Relaxed structures from a DFT study of interstitial H in amorphous InGaZnO4 (cooled at 3 K/ps)

They can include metastable forms and reference structures, such as a clean host or a free molecule. Learned potentials proposed many of the starting structures, and made any amorphous part.

A periodic cell (Ga24HIn24O96Zn24, charge +1), relaxed in r2SCAN:
169
Lattice="12.899 0 0 0 12.899 0 0 0 12.899" pbc="T T T"
O 11.25 3.411 0.018
O 5.209 3.825 0.219
O 7.855 4.639 0.239
O 5.439 6.622 0.21
O 1.797 2.868 0.271
O 2.243 7.812 0.515
O 8.066 8.171 0.518
O 10.995 8.619 0.491
O 0.25 5.266 0.777
O 8.657 10.987 0.802
Ga 9.639 7.375 0.871
Zn 2.093 0.89 1.025
Ga 6.248 5.143 1.039
O 6.916 1.716 1.116
O 3.335 10.327 1.121
Zn 3.545 3.513 1.155
In 4.388 8.372 1.156
Zn 1.493 9.655 1.18
Ga 5.234 1.082 1.305
In 8.429 0.21 1.359
In 12.893 3.296 1.442
In 9.775 4.354 1.355
Zn 10.375 10.199 1.42
O 5.341 12.137 1.628
Ga 11.58 0.184 1.704
In 1.76 6.223 1.801
Zn 7.57 9.553 1.925
O 0.205 1.251 2.032
O 3.677 1.753 2.024
O 10.149 1.221 2.166
Ga 3.757 11.519 2.438
O 2.927 4.693 2.474
O 9.617 6.39 2.451
O 11.306 11.459 2.536
O 5.806 9.082 2.605
O 2.22 12.498 2.715
O 11.412 3.995 2.792
O 6.094 5.447 2.818
O 3.382 7.387 2.85
O 8.626 3.658 2.941
O 9.285 9.402 2.998
O 1.22 9.612 3.068
O 8.071 12.187 3.222
O 0.716 6.792 3.525
Ga 1.106 0.773 3.655
O 5.656 1.428 3.659
Zn 10.134 2.437 3.709
Zn 11.975 5.598 3.694
In 7.946 5.478 3.772
Zn 7.193 2.55 3.853
In 4.175 5.651 3.867
Zn 9.945 7.894 3.949
Ga 2.006 8.179 3.989
Zn 6.301 12.491 3.968
Ga 3.883 2.005 4.098
O 1.948 2.296 4.074
In 9.73 11.24 4.057
O 4.593 11.287 4.103
Ga 5.078 9.403 4.256
In 0.207 10.54 4.59
O 12.764 12.661 4.553
O 4.112 3.686 4.888
O 8.679 1.903 5.003
O 8.436 7.023 5.034
O 3.458 8.891 4.958
O 11.249 6.918 5.056
O 11.152 9.976 5.066
O 11.433 2.144 5.212
O 7.228 4.094 5.216
O 0.019 4.593 5.326
Zn 1.929 3.813 5.359
O 6.371 9.25 5.526
O 2.384 5.81 5.646
O 5.208 6.284 5.581
Zn 3.388 11.948 5.557
O 3.603 0.918 5.709
O 0.937 8.599 5.722
Ga 11.638 0.462 5.842
O 6.996 12.355 5.809
O 10.013 12.432 5.892
Zn 5.57 4.218 6.035
In 0.371 6.599 5.956
Zn 6.731 7.417 6.028
O 1.582 11.224 6.122
Ga 8.419 0.521 6.157
Ga 11.693 3.62 6.221
Zn 9.765 6.455 6.36
Zn 8.44 3.367 6.52
O 10.097 4.546 6.501
Zn 11.009 9.131 6.701
In 2.614 9.373 6.844
In 6.309 10.785 6.905
O 4.186 10.883 6.997
O 1.849 2.923 7.182
In 3.736 6.026 7.19
Ga 3.114 1.602 7.363
O 12.382 0.397 7.514
H 10.944 11.393 7.536
O 7.932 1.592 7.617
O 7.478 6.963 7.758
O 10.31 7.785 7.824
O 5.32 4.727 7.851
O 0.053 6.224 8.018
O 3.534 7.89 7.96
O 11.43 10.666 7.969
O 11.948 3.394 8.071
In 0.942 11.963 8.055
O 7.806 10.181 8.219
O 4.635 2.142 8.26
Zn 6.204 1.062 8.54
O 8.405 4.125 8.482
Zn 10.377 4.579 8.539
O 2.717 0.188 8.624
In 0.977 4.349 8.556
O 5.809 12.093 8.709
O 2.164 10.391 8.762
Ga 4.013 11.352 8.841
Zn 11.765 1.599 8.897
O 2.954 4.975 8.89
In 8.536 8.291 8.898
In 6.789 5.518 9.116
Ga 4.328 3.697 9.244
Zn 11.767 7.182 9.235
Ga 8.501 2.489 9.351
O 5.097 9.773 9.383
O 9.952 1.385 9.643
Ga 4.214 8.197 9.634
Ga 6.743 10.606 9.737
Ga 11.227 10.735 9.855
O 10.745 5.612 10.114
O 7.124 1.595 10.248
O 0.029 11.584 10.168
O 5.345 6.923 10.285
O 11.435 8.934 10.283
O 3.126 2.768 10.517
O 5.745 4.147 10.451
O 0.526 4.245 10.606
O 8.033 6.513 10.561
O 7.814 9.183 10.629
O 9.758 11.422 10.604
Zn 8.418 0.04 10.734
O 12.486 1.555 10.679
O 2.735 8.418 10.735
O 3.639 11.553 10.759
In 3.247 0.758 10.89
In 1.876 10.363 10.877
O 8.965 3.476 11.066
Ga 9.15 5.287 11.274
O 6.966 11.626 11.272
O 0.142 7.106 11.414
Ga 0.029 0.019 11.546
Ga 1.994 3.777 11.561
Zn 4.731 5.391 11.611
In 10.593 1.834 11.697
Ga 1.986 7.083 11.728
In 12.081 5.219 11.845
In 6.714 7.806 11.815
O 2.801 5.44 11.919
Zn 8.605 10.461 11.893
Ga 12.165 8.655 11.974
In 7.046 2.75 12.109
O 1.734 0.012 12.202
O 4.71 0.652 12.384
O 8.814 1.03 12.368
O 0.533 9.93 12.414
In 5.144 11.412 12.436
O 5.438 9.359 12.503
O 10.198 5.933 12.703
O 11.574 0.036 12.772

A periodic cell (Ga24HIn24O96Zn24, charge +1), relaxed in HSE06:
169
Lattice="12.899 0 0 0 12.899 0 0 0 12.899" pbc="T T T"
O 11.241 3.421 0.012
O 5.229 3.824 0.215
O 5.46 6.623 0.217
O 1.793 2.884 0.274
O 7.866 4.62 0.266
O 2.263 7.791 0.521
O 8.077 8.2 0.483
O 10.99 8.626 0.479
O 0.262 5.259 0.776
Ga 9.634 7.381 0.847
O 8.659 10.999 0.796
Zn 2.092 0.909 1.025
Ga 6.256 5.139 1.041
O 6.91 1.68 1.086
Ga 5.223 1.062 1.235
Zn 3.555 3.508 1.153
In 4.401 8.37 1.171
Zn 1.503 9.642 1.188
O 3.338 10.293 1.167
In 8.439 0.207 1.36
In 12.879 3.296 1.419
In 9.776 4.369 1.363
Zn 10.371 10.204 1.422
O 5.322 12.129 1.583
Ga 11.579 0.197 1.704
In 1.769 6.217 1.802
Zn 7.581 9.557 1.923
O 0.2 1.267 2.04
O 3.706 1.747 2.003
O 10.145 1.22 2.171
O 9.587 6.403 2.427
Ga 3.764 11.527 2.432
O 2.965 4.717 2.454
O 11.292 11.479 2.531
O 5.816 9.079 2.61
O 2.231 12.509 2.701
O 11.417 4.005 2.77
O 6.106 5.448 2.818
O 3.389 7.39 2.861
O 8.638 3.671 2.952
O 9.291 9.415 3.006
O 1.177 9.598 3.075
O 8.081 12.192 3.22
O 0.741 6.778 3.521
Ga 1.117 0.773 3.645
O 5.664 1.441 3.697
Zn 10.131 2.435 3.713
Zn 12.008 5.586 3.696
In 7.942 5.474 3.773
Zn 7.197 2.565 3.882
In 4.188 5.655 3.857
Zn 9.933 7.877 3.927
Ga 2.006 8.185 3.985
In 9.74 11.251 4.048
Zn 6.318 12.513 3.983
Ga 3.898 2.006 4.11
O 1.972 2.284 4.072
O 4.608 11.303 4.092
Ga 5.08 9.418 4.25
In 0.211 10.531 4.609
O 12.789 12.658 4.559
O 4.112 3.696 4.881
O 3.45 8.93 4.939
O 8.681 1.916 5.027
O 11.264 6.919 5.034
O 8.438 7.007 5.035
O 11.157 10.004 5.08
O 11.434 2.143 5.223
O 7.233 4.11 5.231
O 0.017 4.592 5.331
Zn 1.936 3.804 5.369
O 6.354 9.254 5.533
O 5.188 6.289 5.575
Zn 3.397 11.944 5.559
O 3.595 0.916 5.719
O 2.372 5.801 5.676
O 0.957 8.582 5.724
Ga 11.65 0.458 5.833
O 7.018 12.346 5.819
O 10.018 12.448 5.872
Zn 5.564 4.239 6.029
In 0.378 6.595 5.96
Zn 6.724 7.417 6.022
O 1.582 11.212 6.127
Ga 8.426 0.526 6.168
Ga 11.697 3.619 6.227
Zn 9.803 6.455 6.333
Zn 8.442 3.375 6.534
O 10.109 4.549 6.519
Zn 10.968 9.182 6.723
In 2.624 9.368 6.835
In 6.302 10.792 6.899
O 4.187 10.879 7.002
O 1.846 2.92 7.195
In 3.729 6.026 7.194
Ga 3.113 1.603 7.369
O 12.375 0.367 7.514
O 7.932 1.582 7.633
H 10.963 11.435 7.575
O 5.303 4.734 7.848
O 7.418 6.969 7.777
O 10.274 7.801 7.818
O 0.034 6.215 8.008
O 3.534 7.888 7.954
O 11.406 10.68 7.993
In 0.956 11.965 8.048
O 11.955 3.385 8.07
O 7.78 10.175 8.211
O 4.628 2.14 8.27
O 8.405 4.119 8.495
Zn 10.382 4.562 8.549
O 2.711 0.184 8.623
Zn 6.2 1.061 8.564
In 0.97 4.353 8.559
O 2.154 10.388 8.748
O 5.797 12.087 8.712
Ga 4.007 11.343 8.844
Zn 11.763 1.588 8.892
O 2.941 4.966 8.878
In 8.493 8.287 8.874
In 6.772 5.51 9.121
Ga 4.314 3.697 9.242
Zn 11.745 7.185 9.222
Ga 8.495 2.485 9.361
O 5.079 9.773 9.396
Ga 4.205 8.192 9.631
O 9.953 1.399 9.653
Ga 6.73 10.597 9.729
Ga 11.234 10.731 9.876
O 10.748 5.611 10.117
O 0.035 11.583 10.176
O 7.13 1.6 10.271
O 5.337 6.934 10.295
O 11.469 8.935 10.285
O 5.724 4.157 10.435
O 3.111 2.756 10.514
O 0.523 4.249 10.608
O 8.014 6.493 10.567
O 7.798 9.167 10.608
O 9.762 11.407 10.619
O 12.475 1.548 10.677
O 2.715 8.4 10.716
Zn 8.423 0.035 10.761
In 1.863 10.336 10.85
O 3.605 11.542 10.756
In 3.231 0.751 10.878
O 8.959 3.482 11.072
Ga 9.159 5.291 11.26
O 6.962 11.609 11.261
O 0.146 7.097 11.443
Ga 0.035 0.024 11.545
Ga 1.992 3.775 11.556
Zn 4.736 5.393 11.619
In 10.602 1.838 11.695
Ga 1.989 7.075 11.736
In 6.703 7.81 11.809
In 12.086 5.223 11.85
O 2.803 5.434 11.903
Zn 8.592 10.439 11.889
Ga 12.177 8.649 11.979
In 7.083 2.753 12.126
O 1.732 0.047 12.199
O 4.705 0.623 12.338
O 8.839 1.036 12.379
O 0.556 9.912 12.407
In 5.138 11.398 12.407
O 5.422 9.354 12.505
O 10.196 5.932 12.697
O 11.592 0.054 12.777

A periodic cell (Ga24HIn24O96Zn24, charge -1), relaxed in r2SCAN:
169
Lattice="12.899 0 0 0 12.899 0 0 0 12.899" pbc="T T T"
O 11.211 3.447 0.024
O 5.207 3.815 0.24
O 7.839 4.605 0.219
O 5.451 6.628 0.215
O 1.77 2.91 0.291
O 2.235 7.796 0.51
O 8.056 8.299 0.521
O 11.056 8.562 0.569
O 9.014 11.047 0.653
O 0.221 5.292 0.784
Ga 9.595 7.451 0.94
Ga 6.249 5.142 1.042
Zn 2.044 0.929 1.097
O 6.904 1.658 1.123
O 3.25 10.291 1.125
Ga 5.182 1.095 1.189
Zn 3.533 3.524 1.161
In 4.369 8.395 1.158
Zn 1.416 9.617 1.196
In 8.42 0.118 1.288
In 12.858 3.313 1.426
In 9.754 4.405 1.366
Zn 10.551 10.202 1.519
O 5.132 12.164 1.505
Ga 11.631 0.1 1.743
In 1.757 6.226 1.809
O 3.668 1.753 2.005
Zn 7.594 9.759 1.985
O 0.171 1.298 2.089
O 10.105 0.964 2.296
O 9.563 6.349 2.435
Ga 3.634 11.51 2.417
O 2.937 4.702 2.482
O 11.788 11.319 2.456
O 5.796 9.094 2.581
O 11.392 3.957 2.799
O 6.129 5.444 2.825
O 7.664 11.745 2.834
O 2.138 12.524 2.786
O 8.631 3.638 2.944
O 3.374 7.382 2.853
O 9.352 9.381 2.927
O 1.253 9.588 3.083
O 0.709 6.768 3.521
Ga 1.042 0.824 3.73
O 5.641 1.438 3.711
Zn 10.115 2.369 3.692
Zn 11.981 5.563 3.68
Zn 7.175 2.574 3.831
In 8 5.529 3.779
In 4.195 5.666 3.862
Zn 6.226 12.479 3.886
Ga 1.997 8.173 4.032
Ga 3.884 2.005 4.139
O 1.959 2.319 4.098
Zn 10.094 8.087 4.109
O 4.519 11.299 4.061
In 9.473 11.258 4.145
Ga 5.067 9.426 4.222
In 0.039 10.633 4.367
O 12.671 12.749 4.644
O 4.14 3.699 4.889
O 8.64 1.839 4.967
O 11.269 6.827 5.028
O 3.494 8.857 4.965
O 11.132 9.788 5.041
O 8.472 7.087 5.053
O 7.254 4.121 5.199
O 11.35 2.165 5.267
O 0.031 4.572 5.342
Zn 1.949 3.826 5.391
O 6.368 9.295 5.496
Zn 3.29 11.951 5.513
O 5.238 6.298 5.575
O 3.567 0.919 5.743
O 2.397 5.8 5.651
O 0.985 8.527 5.724
O 6.993 12.351 5.729
Ga 11.646 0.537 6.017
Zn 5.596 4.249 6.03
In 0.355 6.587 5.962
Zn 6.752 7.467 6.008
O 1.523 11.182 6.02
Ga 8.312 0.583 6.219
Ga 11.663 3.659 6.234
Zn 9.815 6.535 6.369
Zn 8.426 3.424 6.532
O 10.074 4.594 6.521
In 2.598 9.386 6.812
Zn 11.2 9.372 6.855
In 6.264 10.825 6.879
O 10.006 12.876 6.871
O 4.155 10.929 6.972
O 1.873 2.982 7.225
In 3.752 6.064 7.178
Ga 3.05 1.58 7.404
O 12.648 0.615 7.539
O 7.78 1.724 7.605
H 10.063 0.146 7.835
O 5.31 4.737 7.848
O 7.421 7.032 7.782
O 10.32 7.885 7.806
O 3.577 7.929 7.94
O 0.026 6.267 8.035
O 11.909 10.647 8.04
In 0.839 11.828 7.993
O 11.943 3.476 8.088
O 7.764 10.244 8.195
O 4.564 2.158 8.306
O 8.389 4.189 8.501
O 2.69 0.16 8.646
Zn 6.135 1.113 8.606
In 0.974 4.418 8.572
Zn 10.36 4.639 8.557
O 5.777 12.133 8.713
In 8.544 8.368 8.846
O 2.192 10.383 8.753
Ga 3.962 11.39 8.823
Zn 11.888 1.693 8.932
O 2.949 5.053 8.903
In 6.756 5.568 9.131
Ga 4.284 3.737 9.247
Zn 11.731 7.249 9.237
Ga 8.498 2.534 9.336
O 5.077 9.821 9.392
O 9.983 1.431 9.537
Ga 4.207 8.235 9.631
Ga 6.728 10.643 9.729
Ga 11.318 10.749 9.776
O 10.712 5.668 10.13
O 7.156 1.604 10.248
O 5.327 6.959 10.299
O 11.349 8.948 10.339
O 0.085 11.623 10.276
O 5.707 4.168 10.449
O 9.791 11.454 10.44
O 3.057 2.807 10.505
O 0.491 4.294 10.619
O 7.982 6.515 10.603
O 7.82 9.207 10.598
Zn 8.45 0.036 10.717
O 12.496 1.611 10.733
O 2.713 8.421 10.717
O 3.602 11.573 10.779
In 3.219 0.79 10.863
In 1.852 10.365 10.871
O 8.993 3.486 11.046
Ga 9.117 5.306 11.3
O 7.001 11.628 11.284
O 0.132 7.126 11.396
Ga 0.049 0.063 11.597
Ga 1.952 3.805 11.575
Zn 4.725 5.423 11.617
In 10.587 1.873 11.674
Ga 1.97 7.093 11.721
In 6.718 7.855 11.833
Zn 8.74 10.44 11.811
In 12.037 5.277 11.858
O 2.793 5.452 11.923
Ga 12.131 8.656 11.994
In 7.042 2.714 12.121
O 4.808 0.753 12.233
O 1.755 0.098 12.261
O 8.81 1.068 12.342
O 0.521 9.908 12.417
In 5.122 11.433 12.369
O 5.373 9.371 12.46
O 10.15 5.989 12.717
O 11.582 0.139 12.802

A periodic cell (Ga24HIn24O96Zn24, charge -1), relaxed in HSE06:
169
Lattice="12.899 0 0 0 12.899 0 0 0 12.899" pbc="T T T"
O 11.209 3.459 0.018
O 5.232 3.809 0.232
O 7.856 4.576 0.246
O 5.48 6.624 0.224
O 1.765 2.929 0.291
O 2.267 7.769 0.518
O 8.075 8.333 0.482
O 11.048 8.574 0.563
O 9.022 11.064 0.645
O 0.24 5.29 0.786
Ga 9.591 7.458 0.919
Ga 6.262 5.13 1.043
Zn 2.043 0.946 1.087
Ga 5.168 1.069 1.1
O 6.892 1.615 1.08
Zn 3.55 3.51 1.158
In 4.385 8.388 1.179
Zn 1.43 9.596 1.204
O 3.255 10.249 1.186
In 8.43 0.113 1.284
In 12.85 3.318 1.403
In 9.762 4.42 1.376
O 5.107 12.149 1.446
Zn 10.546 10.216 1.537
Ga 11.638 0.116 1.74
In 1.775 6.217 1.817
O 3.69 1.73 1.958
Zn 7.603 9.776 1.995
O 0.175 1.32 2.09
O 10.105 0.958 2.296
O 9.532 6.356 2.407
O 11.84 11.331 2.408
Ga 3.644 11.522 2.41
O 2.988 4.721 2.458
O 5.809 9.087 2.591
O 11.4 3.967 2.777
O 6.148 5.44 2.825
O 7.643 11.769 2.816
O 2.141 12.523 2.783
O 3.381 7.38 2.873
O 9.353 9.412 2.945
O 8.643 3.653 2.956
O 1.196 9.548 3.088
O 0.736 6.738 3.524
Ga 1.059 0.832 3.715
O 5.643 1.468 3.745
Zn 10.097 2.36 3.697
Zn 12.009 5.552 3.684
In 8.011 5.546 3.772
Zn 7.171 2.614 3.868
In 4.215 5.667 3.853
Zn 6.23 12.511 3.893
Ga 1.991 8.172 4.042
O 4.532 11.322 4.05
O 1.993 2.313 4.094
Zn 10.121 8.129 4.13
Ga 3.903 2.01 4.179
Ga 5.07 9.447 4.218
In 9.431 11.303 4.18
In 0.016 10.665 4.316
O 12.688 12.768 4.64
O 4.15 3.713 4.896
O 3.485 8.909 4.942
O 8.627 1.865 5
O 11.283 6.818 5.021
O 11.184 9.757 5.037
O 8.478 7.093 5.051
O 7.268 4.165 5.214
O 11.333 2.166 5.277
O 0.026 4.556 5.348
Zn 1.952 3.811 5.411
O 6.349 9.309 5.508
Zn 3.281 11.94 5.509
O 5.218 6.316 5.569
O 2.386 5.772 5.687
O 6.978 12.373 5.749
O 3.552 0.912 5.76
O 1.028 8.47 5.75
Ga 11.632 0.532 6.005
Zn 5.601 4.286 6.03
In 0.363 6.561 5.972
Zn 6.749 7.474 6.003
O 1.511 11.161 6.005
Ga 8.305 0.593 6.236
Ga 11.658 3.654 6.243
Zn 9.833 6.533 6.351
Zn 8.425 3.434 6.546
O 10.084 4.598 6.545
In 2.607 9.378 6.802
O 9.998 0.009 6.897
Zn 11.216 9.382 6.854
In 6.245 10.846 6.873
O 4.147 10.929 6.978
O 1.858 2.964 7.243
In 3.743 6.067 7.184
Ga 3.046 1.575 7.419
O 12.638 0.586 7.526
O 7.769 1.723 7.626
H 10.052 0.215 7.849
O 5.299 4.758 7.848
O 7.393 7.036 7.794
O 10.298 7.901 7.803
O 3.584 7.929 7.935
O 0.002 6.244 8.033
In 0.829 11.808 7.961
O 11.946 3.461 8.089
O 11.911 10.642 8.056
O 7.734 10.254 8.182
O 4.557 2.163 8.31
O 8.39 4.185 8.518
Zn 6.125 1.115 8.638
In 0.966 4.413 8.579
Zn 10.367 4.62 8.572
O 2.683 0.152 8.653
O 2.174 10.38 8.733
O 5.756 12.132 8.722
In 8.513 8.39 8.8
Ga 3.945 11.384 8.826
Zn 11.888 1.675 8.92
O 2.933 5.04 8.889
In 6.745 5.569 9.14
Ga 4.271 3.741 9.245
Zn 11.71 7.248 9.231
Ga 8.49 2.527 9.343
O 5.058 9.825 9.404
O 9.978 1.432 9.541
Ga 4.199 8.233 9.631
Ga 6.713 10.636 9.72
Ga 11.322 10.74 9.788
O 10.717 5.664 10.138
O 7.162 1.611 10.275
O 5.322 6.974 10.306
O 11.381 8.943 10.346
O 0.079 11.614 10.291
O 5.687 4.183 10.429
O 9.79 11.428 10.447
O 3.045 2.793 10.501
O 0.489 4.295 10.625
O 7.956 6.481 10.629
O 7.807 9.186 10.566
Zn 8.46 0.025 10.741
O 12.482 1.602 10.722
O 2.691 8.406 10.697
In 3.192 0.776 10.842
In 1.828 10.338 10.839
O 3.56 11.55 10.779
O 9.004 3.487 11.052
Ga 9.134 5.306 11.292
O 6.998 11.606 11.274
O 0.14 7.117 11.429
Ga 0.046 0.065 11.592
Ga 1.956 3.805 11.57
Zn 4.737 5.425 11.626
In 10.597 1.885 11.668
Ga 1.978 7.087 11.731
In 6.713 7.856 11.826
Zn 8.729 10.409 11.812
In 12.047 5.28 11.867
O 2.8 5.447 11.901
Ga 12.141 8.648 12.005
In 7.101 2.715 12.141
O 4.793 0.708 12.17
O 1.746 0.127 12.25
O 8.837 1.074 12.349
In 5.11 11.41 12.329
O 0.548 9.88 12.412
O 5.361 9.359 12.465
O 10.155 5.988 12.714
O 11.595 0.172 12.804
